Relaxed structures from a DFT study of the MnP-type NiSi(010) / 3.5 O atoms per nm² / MnP-type NiSi(010) junction

They can include metastable forms and reference structures, such as a clean host or a free molecule. Learned potentials proposed many of the starting structures, and made any amorphous part.

The stack (Ni56O2Si56), relaxed in r2SCAN under constraints:
114
Lattice="7.5598 0 0 0.6486 7.5319 0 0 0 36" pbc="T T F"
Si 1.579 0.156 6.5
Si 6.043 0.783 6.5
Ni 2.607 2.285 6.5
Ni 0.377 3.708 6.5
Si 5.684 3.922 6.5
Si 2.587 4.549 6.5
Ni 6.711 6.051 6.5
Ni 4.482 7.474 6.5
Ni 0 0 8.172
Si 4.124 1.502 8.172
Si 1.027 2.13 8.172
Ni 6.333 2.343 8.172
Ni 4.104 3.766 8.172
Si 0.668 5.268 8.172
Si 5.132 5.896 8.172
Ni 2.878 6.109 8.172
Si 1.579 0.156 9.844
Si 6.043 0.783 9.844
Ni 2.607 2.285 9.844
Ni 0.377 3.708 9.844
Si 5.684 3.922 9.844
Si 2.587 4.549 9.844
Ni 6.711 6.051 9.844
Ni 4.482 7.474 9.844
Si 4.118 1.508 11.51
Si 1.024 2.128 11.507
Ni 6.327 2.352 11.513
Ni 4.096 3.776 11.521
Si 0.681 5.264 11.513
Si 5.128 5.891 11.505
Ni 2.879 6.109 11.517
Ni 0.651 7.526 11.509
Si 1.6 0.13 13.176
Si 6.038 0.785 13.15
Ni 2.61 2.292 13.173
Ni 0.376 3.711 13.168
Si 5.654 3.948 13.201
Si 2.608 4.551 13.219
Ni 6.7 6.045 13.173
Ni 4.489 7.466 13.187
Si 4.167 1.562 14.782
Si 0.978 2.09 14.799
Ni 6.337 2.393 14.767
Si 0.659 5.243 14.845
Ni 8.19 7.508 14.758
Si 5.174 5.89 14.904
Ni 4.139 3.807 15.02
Ni 2.881 6.041 14.961
Si 1.528 0.073 16.433
Ni 2.514 2.27 16.417
Ni 4.575 7.53 16.368
Si 6.166 0.832 16.469
Ni 6.82 6.122 16.508
Ni 0.322 3.722 16.562
Si 2.514 4.47 16.605
Si 5.656 4.037 16.735
Si 4.238 1.929 17.727
Ni 6.413 2.325 18.179
O 4.925 4.826 18.243
Ni 7.554 0.009 18.268
Ni 2.576 0.551 18.316
Si 1.052 2.204 18.296
O 2.413 5.015 18.314
Si 0.576 5.282 18.288
Si 5.188 6.552 18.317
Ni 4.628 2.205 19.843
Si 5.601 4.121 19.779
Si 6.248 0.78 20.021
Ni 7.813 3.729 19.993
Si 2.473 4.436 20.014
Ni 6.758 6.093 20.079
Si 1.473 0.07 20.181
Ni 2.34 2.242 20.221
Ni 4.463 7.413 20.302
Ni 4.034 3.815 21.628
Si 5.095 5.839 21.73
Ni 2.767 6.014 21.676
Si 0.848 2.067 21.813
Ni 6.22 2.347 21.806
Si 0.573 5.196 21.77
Ni 8.093 7.464 21.837
Si 3.998 1.523 21.88
Si 1.482 0.082 23.445
Si 5.936 0.754 23.439
Ni 2.481 2.25 23.444
Ni 7.818 3.67 23.443
Si 5.548 3.891 23.416
Si 2.506 4.509 23.405
Ni 6.605 6.004 23.449
Ni 4.381 7.409 23.413
Si 4.009 1.456 25.108
Si 0.913 2.083 25.108
Ni 6.219 2.297 25.108
Ni 3.99 3.719 25.108
Si 0.553 5.222 25.108
Si 5.017 5.849 25.108
Ni 2.763 6.062 25.108
Ni 8.094 7.485 25.108
Si 1.465 0.109 26.78
Si 5.928 0.736 26.78
Ni 2.492 2.239 26.78
Ni 7.823 3.662 26.78
Si 5.569 3.875 26.78
Si 2.473 4.502 26.78
Ni 6.596 6.005 26.78
Ni 4.367 7.428 26.78
Si 4.009 1.456 28.451
Si 0.913 2.083 28.451
Ni 6.219 2.297 28.451
Ni 3.99 3.719 28.451
Si 0.553 5.222 28.451
Si 5.017 5.849 28.451
Ni 2.763 6.062 28.451
Ni 8.094 7.485 28.451

The stack (Ni56O2Si56), relaxed in r2SCAN under constraints:
114
Lattice="7.5598 0 0 0.6486 7.5319 0 0 0 36" pbc="T T F"
Si 1.579 0.156 6.5
Si 6.043 0.783 6.5
Ni 2.607 2.285 6.5
Ni 0.377 3.708 6.5
Si 5.684 3.922 6.5
Si 2.587 4.549 6.5
Ni 6.711 6.051 6.5
Ni 4.482 7.474 6.5
Ni 0 0 8.172
Si 4.124 1.502 8.172
Si 1.027 2.13 8.172
Ni 6.333 2.343 8.172
Ni 4.104 3.766 8.172
Si 0.668 5.268 8.172
Si 5.132 5.896 8.172
Ni 2.878 6.109 8.172
Si 1.579 0.156 9.844
Si 6.043 0.783 9.844
Ni 2.607 2.285 9.844
Ni 0.377 3.708 9.844
Si 5.684 3.922 9.844
Si 2.587 4.549 9.844
Ni 6.711 6.051 9.844
Ni 4.482 7.474 9.844
Si 4.117 1.508 11.512
Si 1.026 2.127 11.509
Ni 6.332 2.347 11.504
Ni 4.095 3.778 11.521
Si 0.686 5.263 11.511
Si 5.128 5.899 11.505
Ni 2.875 6.113 11.517
Ni 0.653 7.527 11.514
Si 1.594 0.13 13.195
Si 6.039 0.782 13.155
Ni 2.598 2.295 13.177
Ni 0.384 3.712 13.175
Si 5.692 3.948 13.157
Si 2.581 4.57 13.223
Ni 6.718 6.049 13.168
Ni 4.481 7.464 13.179
Si 4.146 1.56 14.775
Si 0.977 2.116 14.837
Ni 6.327 2.379 14.771
Ni 4.134 3.788 14.835
Ni 8.191 7.505 14.788
Si 0.677 5.23 14.898
Si 5.177 5.9 14.868
Ni 2.881 6.017 15.013
Ni 3.907 0.021 16.361
Si 1.519 0.075 16.451
Si 6.149 0.826 16.502
Ni 2.513 2.354 16.45
Ni 6.784 6.094 16.547
Ni 7.852 3.711 16.58
Si 5.642 3.972 16.596
Si 2.876 4.524 16.849
Si 4.21 1.894 17.742
O 4.441 4.794 17.681
Ni 6.346 2.345 18.225
Ni 7.502 0.004 18.304
Ni 2.529 0.534 18.336
Si 1.004 2.198 18.305
Si 0.465 5.218 18.312
Si 5.021 6.363 18.251
O 2.24 5.011 18.472
Ni 4.519 2.169 19.87
Si 6.124 0.703 20.017
Ni 6.59 5.972 19.993
Ni 7.784 3.642 20.089
Si 2.407 4.389 20.134
Si 1.412 0.03 20.212
Si 5.638 3.941 20.222
Ni 2.258 2.187 20.274
Ni 4.397 7.312 20.281
Ni 6.137 2.246 21.85
Ni 3.928 3.708 21.798
Si 0.467 5.14 21.805
Si 4.984 5.808 21.81
Ni 2.673 5.972 21.758
Ni 7.974 7.388 21.84
Si 3.888 1.401 21.902
Si 0.769 1.974 21.861
Si 1.364 0.005 23.499
Si 5.836 0.666 23.5
Ni 2.385 2.165 23.498
Ni 7.734 3.592 23.498
Si 5.476 3.809 23.504
Si 2.392 4.436 23.475
Ni 6.514 5.928 23.515
Ni 4.272 7.337 23.497
Si 3.912 1.379 25.172
Si 0.816 2.006 25.172
Ni 6.122 2.219 25.172
Ni 3.893 3.642 25.172
Si 0.457 5.145 25.172
Si 4.92 5.772 25.172
Ni 2.667 5.985 25.172
Ni 7.997 7.408 25.172
Si 1.368 0.032 26.844
Si 5.832 0.659 26.844
Ni 2.395 2.162 26.844
Ni 7.726 3.584 26.844
Si 5.472 3.798 26.844
Si 2.376 4.425 26.844
Ni 6.5 5.928 26.844
Ni 4.27 7.35 26.844
Si 3.912 1.379 28.516
Si 0.816 2.006 28.516
Ni 6.122 2.219 28.516
Ni 3.893 3.642 28.516
Si 0.457 5.145 28.516
Si 4.92 5.772 28.516
Ni 2.667 5.985 28.516
Ni 7.997 7.408 28.516

The stack (Ni55O2Si55), relaxed in r2SCAN under constraints:
112
Lattice="7.5598 0 0 0.6486 7.5319 0 0 0 36" pbc="T T F"
Si 1.579 0.156 6.5
Si 6.043 0.783 6.5
Ni 2.607 2.285 6.5
Ni 0.377 3.708 6.5
Si 5.684 3.922 6.5
Si 2.587 4.549 6.5
Ni 6.711 6.051 6.5
Ni 4.482 7.474 6.5
Ni 0 0 8.172
Si 4.124 1.502 8.172
Si 1.027 2.13 8.172
Ni 6.333 2.343 8.172
Ni 4.104 3.766 8.172
Si 0.668 5.268 8.172
Si 5.132 5.896 8.172
Ni 2.878 6.109 8.172
Si 1.579 0.156 9.844
Si 6.043 0.783 9.844
Ni 2.607 2.285 9.844
Ni 0.377 3.708 9.844
Si 5.684 3.922 9.844
Si 2.587 4.549 9.844
Ni 6.711 6.051 9.844
Ni 4.482 7.474 9.844
Ni 7.554 0.006 11.499
Si 4.123 1.502 11.52
Si 1.024 2.13 11.51
Ni 6.327 2.348 11.509
Ni 4.102 3.764 11.51
Si 0.672 5.271 11.504
Si 5.129 5.894 11.513
Ni 2.876 6.113 11.521
Si 1.549 0.154 13.183
Si 6.06 0.807 13.201
Ni 2.592 2.275 13.2
Ni 0.367 3.704 13.167
Si 5.685 3.902 13.191
Si 2.593 4.527 13.169
Ni 6.725 6.063 13.156
Ni 4.488 7.483 13.192
Si 4.163 1.535 14.826
Si 0.951 2.115 14.813
Si 0.704 5.296 14.815
Si 5.172 5.833 14.803
Ni 2.888 6.114 14.763
Ni 7.499 0.008 14.901
Ni 4.158 3.792 14.9
Ni 6.305 2.342 14.989
Ni 2.601 2.336 16.242
Ni 4.513 7.393 16.29
Si 1.612 0.14 16.41
Ni 0.418 3.752 16.424
Si 2.67 4.575 16.495
Si 5.946 0.762 16.601
Si 5.711 3.874 16.644
Ni 6.693 5.999 16.556
Ni 2.682 0.865 18.194
O 6.321 1.269 18.193
Si 1.47 2.681 18.195
O 5.189 3.548 18.193
Si 0.68 5.174 18.193
Ni 2.884 6.036 18.197
Si 5.103 6.354 18.193
Ni 0.802 7.36 18.193
Si 5.711 3.872 19.742
Si 5.946 0.758 19.785
Ni 6.691 5.997 19.828
Si 2.667 4.57 19.893
Si 1.611 0.14 19.979
Ni 0.415 3.751 19.962
Ni 2.6 2.334 20.148
Ni 4.511 7.388 20.098
Ni 6.303 2.34 21.395
Ni 7.497 0.005 21.484
Ni 4.156 3.789 21.485
Si 4.168 1.532 21.555
Si 0.948 2.108 21.569
Si 0.707 5.293 21.57
Si 5.172 5.824 21.579
Ni 2.887 6.111 21.624
Si 1.55 0.148 23.203
Si 6.06 0.805 23.185
Ni 2.595 2.268 23.176
Ni 0.366 3.697 23.21
Si 5.683 3.895 23.197
Si 2.593 4.523 23.219
Ni 6.723 6.057 23.222
Ni 4.491 7.479 23.184
Si 4.121 1.498 24.873
Si 1.025 2.125 24.873
Ni 6.331 2.339 24.873
Ni 4.101 3.762 24.873
Si 0.665 5.264 24.873
Si 5.129 5.891 24.873
Ni 2.875 6.105 24.873
Ni 8.206 7.528 24.873
Si 1.577 0.151 26.545
Si 6.04 0.779 26.545
Ni 2.604 2.281 26.545
Ni 0.375 3.704 26.545
Si 5.681 3.917 26.545
Si 2.585 4.545 26.545
Ni 6.708 6.047 26.545
Ni 4.479 7.47 26.545
Si 4.121 1.498 28.217
Si 1.025 2.125 28.217
Ni 6.331 2.339 28.217
Ni 4.101 3.762 28.217
Si 0.665 5.264 28.217
Si 5.129 5.891 28.217
Ni 2.875 6.105 28.217
Ni 8.206 7.528 28.217

The stack (Ni55O2Si55), relaxed in r2SCAN under constraints:
112
Lattice="7.5598 0 0 0.6486 7.5319 0 0 0 36" pbc="T T F"
Si 1.579 0.156 6.5
Si 6.043 0.783 6.5
Ni 2.607 2.285 6.5
Ni 0.377 3.708 6.5
Si 5.684 3.922 6.5
Si 2.587 4.549 6.5
Ni 6.711 6.051 6.5
Ni 4.482 7.474 6.5
Ni 0 0 8.172
Si 4.124 1.502 8.172
Si 1.027 2.13 8.172
Ni 6.333 2.343 8.172
Ni 4.104 3.766 8.172
Si 0.668 5.268 8.172
Si 5.132 5.896 8.172
Ni 2.878 6.109 8.172
Si 1.579 0.156 9.844
Si 6.043 0.783 9.844
Ni 2.607 2.285 9.844
Ni 0.377 3.708 9.844
Si 5.684 3.922 9.844
Si 2.587 4.549 9.844
Ni 6.711 6.051 9.844
Ni 4.482 7.474 9.844
Ni 7.552 0.004 11.5
Si 4.123 1.512 11.508
Si 1.025 2.139 11.52
Ni 6.329 2.353 11.516
Ni 4.102 3.767 11.518
Si 0.669 5.266 11.514
Si 5.134 5.881 11.506
Ni 2.876 6.108 11.506
Ni 4.478 7.47 13.139
Si 1.552 0.152 13.17
Si 6.04 0.804 13.191
Ni 2.595 2.277 13.211
Ni 0.378 3.71 13.202
Si 5.692 3.911 13.198
Si 2.609 4.539 13.183
Ni 6.715 6.061 13.167
Si 4.155 1.46 14.818
Si 0.955 2.079 14.824
Si 0.704 5.322 14.813
Si 5.146 5.887 14.837
Ni 2.898 6.146 14.792
Ni 7.489 0.013 14.873
Ni 4.164 3.771 14.891
Ni 6.289 2.307 14.988
Ni 2.629 2.217 16.242
Ni 0.41 3.748 16.325
Si 2.645 4.555 16.412
Si 1.539 0.1 16.47
Ni 6.698 6.056 16.534
Ni 4.483 7.432 16.506
Si 5.968 0.788 16.649
Si 5.764 3.913 16.553
Si 2.89 1.254 18.23
O 6.327 1.362 18.231
Ni 2.077 3.475 18.229
O 5.189 3.981 18.231
Si 0.572 5.11 18.23
Si 5.148 5.923 18.23
Ni 2.914 6.161 18.233
Ni 0.743 7.316 18.233
Si 5.97 0.786 19.813
Si 5.766 3.91 19.908
Ni 6.697 6.054 19.927
Si 1.541 0.102 19.994
Ni 4.484 7.431 19.957
Ni 0.409 3.747 20.133
Si 2.641 4.551 20.051
Ni 2.629 2.217 20.217
Ni 6.29 2.306 21.473
Ni 7.489 0.01 21.585
Si 4.161 1.463 21.637
Si 0.954 2.077 21.633
Ni 4.164 3.769 21.571
Si 0.707 5.316 21.647
Si 5.147 5.876 21.62
Ni 2.897 6.142 21.669
Ni 2.597 2.269 23.244
Si 1.552 0.148 23.286
Si 6.045 0.802 23.269
Ni 0.379 3.703 23.258
Si 5.692 3.904 23.271
Si 2.61 4.534 23.281
Ni 6.717 6.056 23.286
Ni 4.482 7.466 23.302
Si 4.122 1.499 24.948
Si 1.026 2.126 24.948
Ni 6.332 2.34 24.948
Ni 4.103 3.763 24.948
Si 0.667 5.265 24.948
Si 5.13 5.892 24.948
Ni 2.877 6.106 24.948
Ni 8.207 7.529 24.948
Si 1.578 0.152 26.62
Si 6.042 0.78 26.62
Ni 2.606 2.282 26.62
Ni 0.376 3.705 26.62
Si 5.682 3.918 26.62
Si 2.586 4.546 26.62
Ni 6.71 6.048 26.62
Ni 4.48 7.471 26.62
Si 4.122 1.499 28.292
Si 1.026 2.126 28.292
Ni 6.332 2.34 28.292
Ni 4.103 3.763 28.292
Si 0.667 5.265 28.292
Si 5.13 5.892 28.292
Ni 2.877 6.106 28.292
Ni 8.207 7.529 28.292

The stack (Ni55O2Si55), relaxed in r2SCAN under constraints:
112
Lattice="7.5598 0 0 0.6486 7.5319 0 0 0 36" pbc="T T F"
Si 1.579 0.156 6.5
Si 6.043 0.783 6.5
Ni 2.607 2.285 6.5
Ni 0.377 3.708 6.5
Si 5.684 3.922 6.5
Si 2.587 4.549 6.5
Ni 6.711 6.051 6.5
Ni 4.482 7.474 6.5
Ni 0 0 8.172
Si 4.124 1.502 8.172
Si 1.027 2.13 8.172
Ni 6.333 2.343 8.172
Ni 4.104 3.766 8.172
Si 0.668 5.268 8.172
Si 5.132 5.896 8.172
Ni 2.878 6.109 8.172
Si 1.579 0.156 9.844
Si 6.043 0.783 9.844
Ni 2.607 2.285 9.844
Ni 0.377 3.708 9.844
Si 5.684 3.922 9.844
Si 2.587 4.549 9.844
Ni 6.711 6.051 9.844
Ni 4.482 7.474 9.844
Si 4.115 1.501 11.518
Si 1.021 2.135 11.509
Ni 6.324 2.347 11.499
Ni 4.093 3.767 11.5
Si 0.663 5.269 11.516
Si 5.136 5.898 11.529
Ni 2.877 6.106 11.53
Ni 8.206 7.53 11.501
Si 6.032 0.763 13.148
Si 1.594 0.178 13.154
Ni 2.591 2.292 13.182
Ni 0.355 3.707 13.153
Si 5.655 3.935 13.179
Si 2.557 4.532 13.193
Ni 6.712 6.02 13.214
Ni 4.5 7.475 13.189
Ni 6.327 2.352 14.737
Ni 2.855 6.129 14.732
Si 4.166 1.579 14.797
Ni 4.075 3.791 14.839
Ni 8.196 7.505 14.753
Si 0.979 2.195 14.866
Si 0.742 5.192 14.931
Si 5.111 5.797 14.887
Si 1.554 0.086 16.314
Ni 4.539 7.462 16.255
Ni 2.579 2.29 16.413
Si 6.082 0.815 16.455
Ni 7.694 3.682 16.544
Ni 6.76 6.088 16.483
Si 5.405 3.844 16.708
Si 4.114 1.945 18.116
Si 1.018 2.198 18.136
Si 0.667 5.254 18.126
Ni 7.535 0.033 18.179
Ni 2.531 0.445 18.189
Ni 6.314 2.255 18.231
O 4.802 4.724 18.197
Si 5.076 6.427 18.165
O 2.305 5.095 18.466
Si 5.55 3.939 19.661
Si 6.04 0.777 19.919
Ni 7.782 3.633 19.884
Ni 6.75 6.056 19.857
Ni 2.572 2.215 19.959
Si 2.436 4.419 19.967
Si 1.521 0.069 20.066
Ni 4.515 7.425 20.112
Ni 4.091 3.756 21.423
Si 0.592 5.2 21.544
Si 5.122 5.81 21.521
Si 4.129 1.513 21.608
Si 0.953 2.067 21.569
Ni 6.283 2.313 21.641
Ni 2.82 6.011 21.598
Ni 8.134 7.468 21.636
Ni 2.561 2.231 23.235
Ni 0.323 3.65 23.231
Si 5.603 3.875 23.219
Si 2.54 4.474 23.242
Ni 6.655 5.983 23.229
Ni 4.44 7.411 23.216
Si 1.537 0.098 23.251
Si 5.988 0.725 23.259
Si 4.068 1.442 24.905
Si 0.972 2.069 24.905
Ni 6.278 2.283 24.905
Ni 4.049 3.706 24.905
Si 0.613 5.208 24.905
Si 5.076 5.835 24.905
Ni 2.823 6.049 24.905
Ni 8.153 7.472 24.905
Si 1.524 0.095 26.577
Si 5.988 0.723 26.577
Ni 2.551 2.225 26.577
Ni 0.322 3.648 26.577
Si 5.628 3.861 26.577
Si 2.532 4.489 26.577
Ni 6.656 5.991 26.577
Ni 4.426 7.414 26.577
Si 4.068 1.442 28.249
Si 0.972 2.069 28.249
Ni 6.278 2.283 28.249
Ni 4.049 3.706 28.249
Si 0.613 5.208 28.249
Si 5.076 5.835 28.249
Ni 2.823 6.049 28.249
Ni 8.153 7.472 28.249

The stack (Ni55O2Si55), relaxed in r2SCAN under constraints:
112
Lattice="7.5598 0 0 0.6486 7.5319 0 0 0 36" pbc="T T F"
Si 1.579 0.156 6.5
Si 6.043 0.783 6.5
Ni 2.607 2.285 6.5
Ni 0.377 3.708 6.5
Si 5.684 3.922 6.5
Si 2.587 4.549 6.5
Ni 6.711 6.051 6.5
Ni 4.482 7.474 6.5
Ni 0 0 8.172
Si 4.124 1.502 8.172
Si 1.027 2.13 8.172
Ni 6.333 2.343 8.172
Ni 4.104 3.766 8.172
Si 0.668 5.268 8.172
Si 5.132 5.896 8.172
Ni 2.878 6.109 8.172
Si 1.579 0.156 9.844
Si 6.043 0.783 9.844
Ni 2.607 2.285 9.844
Ni 0.377 3.708 9.844
Si 5.684 3.922 9.844
Si 2.587 4.549 9.844
Ni 6.711 6.051 9.844
Ni 4.482 7.474 9.844
Si 4.111 1.489 11.534
Si 1.015 2.132 11.508
Ni 6.324 2.353 11.507
Ni 4.098 3.768 11.51
Si 0.676 5.265 11.512
Si 5.122 5.902 11.512
Ni 2.876 6.114 11.508
Ni 0.651 7.53 11.494
Si 6.042 0.776 13.141
Ni 6.712 6.054 13.147
Si 1.595 0.146 13.177
Ni 2.594 2.28 13.154
Ni 0.374 3.732 13.184
Si 5.659 3.955 13.196
Si 2.572 4.544 13.172
Ni 4.5 7.449 13.239
Ni 6.345 2.379 14.711
Ni 7.537 0.006 14.772
Si 4.222 1.595 14.786
Si 0.992 2.122 14.826
Ni 4.06 3.816 14.818
Si 0.586 5.289 14.897
Si 5.202 5.784 14.93
Ni 2.872 6.055 14.861
Si 1.588 0.133 16.347
Ni 4.581 7.479 16.261
Ni 2.662 2.278 16.385
Si 2.474 4.453 16.435
Si 6.124 1.004 16.524
Ni 7.834 3.713 16.475
Ni 6.759 6.252 16.548
Si 4.2 2.142 18.13
O 2.268 5.132 18.064
Si 0.476 5.301 18.145
Ni 0.06 0.115 18.214
Ni 2.654 0.57 18.196
Si 1.086 2.242 18.195
Si 5.139 6.439 18.215
Ni 6.404 2.356 18.318
O 4.519 4.866 18.685
Si 2.972 4.602 19.611
Si 5.686 3.992 19.757
Si 6.162 0.854 19.948
Ni 2.695 2.406 19.941
Ni 0.362 3.763 19.867
Ni 6.856 6.138 19.923
Ni 3.993 0.018 20.131
Si 1.639 0.178 20.051
Si 0.789 5.283 21.515
Ni 2.964 6.069 21.46
Ni 0.077 0.031 21.65
Si 4.245 1.625 21.617
Si 1.101 2.19 21.558
Ni 6.424 2.427 21.619
Ni 4.223 3.841 21.56
Si 5.256 5.914 21.573
Si 1.695 0.188 23.235
Si 6.135 0.84 23.247
Ni 2.702 2.345 23.243
Ni 0.479 3.758 23.232
Si 2.676 4.609 23.214
Ni 6.817 6.094 23.238
Ni 4.583 7.516 23.217
Si 5.783 3.979 23.25
Ni 0.098 0.049 24.902
Si 4.221 1.552 24.902
Si 1.125 2.179 24.902
Ni 6.431 2.392 24.902
Ni 4.202 3.815 24.902
Si 0.765 5.317 24.902
Si 5.229 5.945 24.902
Ni 2.975 6.158 24.902
Si 1.677 0.205 26.574
Si 6.14 0.832 26.574
Ni 2.704 2.334 26.574
Ni 0.475 3.757 26.574
Si 5.781 3.971 26.574
Si 2.685 4.598 26.574
Ni 6.808 6.1 26.574
Ni 4.579 7.523 26.574
Ni 0.098 0.049 28.246
Si 4.221 1.552 28.246
Si 1.125 2.179 28.246
Ni 6.431 2.392 28.246
Ni 4.202 3.815 28.246
Si 0.765 5.317 28.246
Si 5.229 5.945 28.246
Ni 2.975 6.158 28.246

The stack (Ni55O2Si55), relaxed in r2SCAN under constraints:
112
Lattice="7.5598 0 0 0.6486 7.5319 0 0 0 36" pbc="T T F"
Si 1.579 0.156 6.5
Si 6.043 0.783 6.5
Ni 2.607 2.285 6.5
Ni 0.377 3.708 6.5
Si 5.684 3.922 6.5
Si 2.587 4.549 6.5
Ni 6.711 6.051 6.5
Ni 4.482 7.474 6.5
Ni 0 0 8.172
Si 4.124 1.502 8.172
Si 1.027 2.13 8.172
Ni 6.333 2.343 8.172
Ni 4.104 3.766 8.172
Si 0.668 5.268 8.172
Si 5.132 5.896 8.172
Ni 2.878 6.109 8.172
Si 1.579 0.156 9.844
Si 6.043 0.783 9.844
Ni 2.607 2.285 9.844
Ni 0.377 3.708 9.844
Si 5.684 3.922 9.844
Si 2.587 4.549 9.844
Ni 6.711 6.051 9.844
Ni 4.482 7.474 9.844
Ni 7.557 0.004 11.502
Si 4.122 1.516 11.508
Si 1.027 2.139 11.523
Ni 6.33 2.351 11.511
Ni 4.102 3.771 11.52
Si 0.668 5.266 11.514
Si 5.132 5.882 11.504
Ni 2.872 6.106 11.504
Ni 4.476 7.466 13.132
Si 1.561 0.134 13.178
Si 6.049 0.791 13.184
Ni 2.597 2.283 13.21
Ni 0.378 3.714 13.201
Si 5.694 3.926 13.193
Si 2.607 4.555 13.197
Ni 6.715 6.061 13.164
Si 4.165 1.474 14.786
Si 0.948 2.057 14.798
Si 0.695 5.307 14.825
Si 5.122 5.931 14.838
Ni 6.291 2.303 14.939
Ni 4.15 3.786 14.861
Ni 2.89 6.16 14.854
Ni 8.172 7.52 14.889
Ni 2.628 2.222 16.196
Ni 0.35 3.698 16.283
Si 2.636 4.51 16.434
Ni 6.648 6.001 16.517
Ni 3.901 0.078 16.607
Si 1.604 0.184 16.555
Si 6.088 0.759 16.611
Si 5.67 3.837 16.585
O 6.611 1.273 18.172
Si 3.706 1.918 18.172
O 5.082 3.168 18.172
Ni 1.902 3.334 18.168
Si 0.501 5.025 18.171
Si 5.102 6.022 18.169
Ni 2.907 6.057 18.175
Ni 0.762 7.186 18.173
Ni 3.899 0.077 19.731
Si 6.086 0.756 19.731
Si 1.602 0.185 19.79
Si 5.671 3.833 19.759
Ni 6.644 5.998 19.823
Si 2.626 4.505 19.911
Ni 2.625 2.221 20.143
Ni 0.347 3.694 20.055
Ni 6.289 2.3 21.402
Ni 8.167 7.514 21.449
Si 0.944 2.052 21.541
Ni 4.145 3.782 21.483
Si 0.694 5.299 21.517
Si 5.118 5.916 21.498
Ni 2.885 6.155 21.486
Si 4.165 1.474 21.55
Ni 2.591 2.272 23.128
Ni 0.375 3.704 23.14
Si 2.602 4.548 23.148
Si 1.554 0.127 23.161
Si 6.048 0.785 23.154
Si 5.688 3.915 23.157
Ni 6.711 6.051 23.167
Ni 4.472 7.458 23.19
Si 4.116 1.495 24.829
Si 1.019 2.122 24.829
Ni 6.326 2.336 24.829
Ni 4.096 3.759 24.829
Si 0.66 5.261 24.829
Si 5.124 5.888 24.829
Ni 2.87 6.102 24.829
Ni 8.201 7.525 24.829
Si 1.571 0.148 26.501
Si 6.035 0.776 26.501
Ni 2.599 2.278 26.501
Ni 0.37 3.701 26.501
Si 5.676 3.914 26.501
Si 2.579 4.542 26.501
Ni 6.703 6.044 26.501
Ni 4.474 7.467 26.501
Si 4.116 1.495 28.173
Si 1.019 2.122 28.173
Ni 6.326 2.336 28.173
Ni 4.096 3.759 28.173
Si 0.66 5.261 28.173
Si 5.124 5.888 28.173
Ni 2.87 6.102 28.173
Ni 8.201 7.525 28.173

The stack (Ni55O2Si55), relaxed in r2SCAN under constraints:
112
Lattice="7.5598 0 0 0.6486 7.5319 0 0 0 36" pbc="T T F"
Si 1.579 0.156 6.5
Si 6.043 0.783 6.5
Ni 2.607 2.285 6.5
Ni 0.377 3.708 6.5
Si 5.684 3.922 6.5
Si 2.587 4.549 6.5
Ni 6.711 6.051 6.5
Ni 4.482 7.474 6.5
Ni 0 0 8.172
Si 4.124 1.502 8.172
Si 1.027 2.13 8.172
Ni 6.333 2.343 8.172
Ni 4.104 3.766 8.172
Si 0.668 5.268 8.172
Si 5.132 5.896 8.172
Ni 2.878 6.109 8.172
Si 1.579 0.156 9.844
Si 6.043 0.783 9.844
Ni 2.607 2.285 9.844
Ni 0.377 3.708 9.844
Si 5.684 3.922 9.844
Si 2.587 4.549 9.844
Ni 6.711 6.051 9.844
Ni 4.482 7.474 9.844
Si 4.107 1.492 11.534
Si 1.012 2.131 11.505
Ni 6.323 2.349 11.505
Ni 4.098 3.776 11.513
Si 0.682 5.263 11.508
Si 5.126 5.911 11.515
Ni 2.879 6.116 11.501
Ni 0.656 7.528 11.498
Si 6.036 0.763 13.132
Ni 2.586 2.296 13.141
Ni 6.734 6.05 13.147
Si 1.615 0.142 13.176
Ni 0.379 3.729 13.177
Si 5.677 3.968 13.175
Si 2.549 4.573 13.184
Ni 4.498 7.445 13.243
Ni 6.339 2.371 14.662
Ni 4.052 3.824 14.738
Ni 0.654 7.528 14.733
Si 4.196 1.63 14.756
Si 1.002 2.14 14.843
Si 0.648 5.246 14.935
Si 5.21 5.802 14.903
Ni 2.876 6.005 14.952
Ni 3.915 0.011 16.223
Si 1.546 0.106 16.34
Ni 2.645 2.346 16.42
Ni 7.697 3.649 16.441
Si 6.105 1.025 16.489
Ni 6.794 6.286 16.471
Si 3.137 4.505 16.831
O 4.448 4.847 17.825
Si 0.995 2.205 18.122
Si 7.946 5.191 18.077
Si 5.086 6.36 18.08
Ni 7.54 0.044 18.219
Ni 2.56 0.532 18.179
Si 4.131 2.067 18.153
O 2.148 5.024 18.249
Ni 6.322 2.285 18.354
Ni 6.652 5.969 19.83
Si 6.029 0.716 19.931
Ni 7.821 3.615 19.923
Si 5.592 3.787 19.863
Si 2.412 4.434 19.907
Si 1.517 0.069 20.033
Ni 2.561 2.23 19.978
Ni 4.513 7.392 20.069
Ni 4.037 3.72 21.493
Si 5.072 5.794 21.536
Ni 2.785 5.991 21.533
Si 4.101 1.468 21.601
Si 0.951 2.025 21.586
Ni 6.279 2.282 21.632
Si 0.568 5.177 21.552
Ni 8.115 7.43 21.625
Si 1.517 0.057 23.248
Ni 2.541 2.205 23.244
Ni 7.863 3.622 23.242
Si 5.589 3.846 23.232
Si 2.509 4.465 23.232
Ni 6.629 5.955 23.235
Ni 4.414 7.384 23.224
Si 5.969 0.693 23.257
Si 4.047 1.417 24.907
Si 0.951 2.044 24.907
Ni 6.257 2.257 24.907
Ni 4.028 3.68 24.907
Si 0.591 5.183 24.907
Si 5.055 5.81 24.907
Ni 2.801 6.023 24.907
Ni 8.132 7.446 24.907
Si 1.503 0.07 26.579
Si 5.966 0.697 26.579
Ni 2.53 2.2 26.579
Ni 7.861 3.622 26.579
Si 5.607 3.836 26.579
Si 2.511 4.463 26.579
Ni 6.634 5.966 26.579
Ni 4.405 7.388 26.579
Si 4.047 1.417 28.25
Si 0.951 2.044 28.25
Ni 6.257 2.257 28.25
Ni 4.028 3.68 28.25
Si 0.591 5.183 28.25
Si 5.055 5.81 28.25
Ni 2.801 6.023 28.25
Ni 8.132 7.446 28.25
